Relaxed surfaces of Pt2SnO6 (P2/m)

Miller indices refer to the conventional cell with roughly a = 10.2 Å, b = 3.1 Å, c = 9.7 Å, beta = 98.5°. A slab's termination, or an adsorbate's site, needn't be the most stable one. Unless it was free, the lattice is the bulk crystal's, which may come from another functional.

A (101) slab (24 O, 8 Pt and 4 Sn atoms), relaxed in r2SCAN:
36
Lattice="3.1541 0 0 0 15.3515 0 0 0 25.9486" pbc="T T F"
O 1.577 8.197 7.964
O 0 4.96 8.262
O 0 11.001 8.641
Sn 1.577 6.211 8.852
Pt 0 8.948 9.029
O 1.577 2.596 9.673
O 0 7.163 9.781
O 1.577 13.53 9.85
Pt 1.577 11.475 9.863
Pt 0 3.821 10.024
O 1.577 9.529 10.139
O 1.577 4.978 10.496
O 0 0.421 11.046
O 0 11.804 11.1
Pt 0 13.79 11.121
Sn 1.577 1.61 11.558
O 0 2.932 11.798
O 1.577 13.996 12.362
O 1.577 1.207 13.587
O 0 12.27 14.15
Sn 1.577 13.592 14.391
Pt 0 1.413 14.828
O 0 3.398 14.849
O 0 14.782 14.903
O 1.577 10.225 15.453
O 1.577 5.673 15.81
Pt 0 11.382 15.924
O 1.577 1.673 16.099
Pt 1.577 3.728 16.086
O 0 8.04 16.168
O 1.577 12.606 16.276
Pt 0 6.254 16.92
Sn 1.577 8.992 17.096
O 0 4.201 17.307
O 0 10.242 17.686
O 1.577 7.006 17.985
